Relaxed structures: P63/mmc MoS2(0001) on R-3m CdCN2(11-20)

10 cells of MoS2(0001) on 3 of CdCN2(11-20), with [11-20] along [2-201]; the film is strained by +3.9% and −1.6% in the plane and +0.1% along its normal. The learned potential PET-MAD placed the film on the substrate, for up to three pairs of terminations. DFT then relaxed up to 6 Å on each side of the interface, with the rest of the substrate held and the rest of the film rigid, and the same atoms of each slab alone.

The strained slab of P63/mmc MoS2(0001) alone (40 Mo and 80 S atoms), relaxed in r2SCAN+rVV10:
120
Lattice="2.9054 5.6427 0 -12.9123 5.6427 0 0 0 35.84" pbc="T T F"
S -4.622 3.033 7.114
S -1.459 3.033 7.114
S -12.66 5.854 7.114
S -9.497 5.854 7.114
S -6.333 5.854 7.114
S -3.17 5.854 7.114
S -0.006 5.854 7.114
S -11.208 8.675 7.114
S -8.044 8.675 7.114
S -4.881 8.675 7.114
Mo -1.359 1.161 8.656
Mo -6.233 3.983 8.656
Mo -3.069 3.982 8.656
Mo 0.094 3.983 8.656
Mo -11.107 6.804 8.656
Mo -7.944 6.804 8.656
Mo -4.78 6.804 8.656
Mo -1.617 6.804 8.656
Mo -9.655 9.625 8.656
Mo -6.491 9.625 8.656
S -4.622 3.032 10.199
S -1.459 3.032 10.199
S -12.66 5.854 10.199
S -9.497 5.854 10.199
S -6.333 5.854 10.199
S -3.17 5.854 10.199
S -0.006 5.853 10.199
S -11.208 8.675 10.199
S -8.044 8.675 10.199
S -4.881 8.675 10.199
S -1.353 1.165 13.271
S -6.228 3.987 13.271
S -3.064 3.987 13.271
S 0.099 3.987 13.271
S -11.102 6.808 13.271
S -7.939 6.808 13.271
S -4.775 6.808 13.271
S -1.612 6.808 13.271
S -9.65 9.63 13.271
S -6.486 9.63 13.271
Mo -4.618 3.037 14.818
Mo -1.454 3.037 14.818
Mo -12.656 5.858 14.818
Mo -9.492 5.858 14.818
Mo -6.329 5.858 14.818
Mo -3.165 5.858 14.818
Mo -0.001 5.858 14.818
Mo -11.203 8.679 14.818
Mo -8.039 8.679 14.818
Mo -4.876 8.679 14.818
S -1.355 1.165 16.365
S -6.229 3.986 16.365
S -3.066 3.986 16.365
S 0.098 3.986 16.365
S -11.104 6.808 16.365
S -7.94 6.808 16.365
S -4.777 6.808 16.365
S -1.613 6.808 16.365
S -9.651 9.629 16.365
S -6.488 9.629 16.365
S -4.616 3.037 19.474
S -1.452 3.037 19.474
S -12.654 5.859 19.474
S -9.49 5.859 19.474
S -6.327 5.859 19.474
S -3.163 5.859 19.474
S 0 5.859 19.474
S -11.201 8.68 19.474
S -8.038 8.68 19.474
S -4.874 8.68 19.474
Mo -1.351 1.167 21.021
Mo -6.226 3.988 21.021
Mo -3.062 3.988 21.021
Mo 0.101 3.988 21.021
Mo -11.1 6.809 21.021
Mo -7.937 6.809 21.021
Mo -4.773 6.809 21.021
Mo -1.61 6.809 21.021
Mo -9.648 9.63 21.021
Mo -6.484 9.63 21.021
S -4.615 3.037 22.568
S -1.451 3.037 22.568
S -12.653 5.858 22.568
S -9.489 5.858 22.568
S -6.325 5.858 22.568
S -3.162 5.858 22.568
S 0.002 5.858 22.568
S -11.2 8.68 22.568
S -8.036 8.68 22.568
S -4.873 8.68 22.568
S -1.351 1.173 25.616
S -6.225 3.994 25.616
S -3.061 3.994 25.616
S 0.102 3.994 25.616
S -11.1 6.816 25.616
S -7.936 6.816 25.616
S -4.772 6.816 25.616
S -1.609 6.816 25.616
S -9.647 9.637 25.616
S -6.483 9.637 25.616
Mo -4.615 3.042 27.163
Mo -1.451 3.042 27.163
Mo -12.653 5.864 27.163
Mo -9.489 5.864 27.163
Mo -6.326 5.864 27.163
Mo -3.162 5.864 27.163
Mo 0.002 5.864 27.163
Mo -11.2 8.685 27.163
Mo -8.036 8.685 27.163
Mo -4.873 8.685 27.163
S -1.352 1.171 28.709
S -6.226 3.993 28.709
S -3.062 3.993 28.709
S 0.101 3.993 28.709
S -11.1 6.814 28.709
S -7.937 6.814 28.709
S -4.773 6.814 28.709
S -1.61 6.814 28.709
S -9.648 9.635 28.709
S -6.484 9.635 28.709
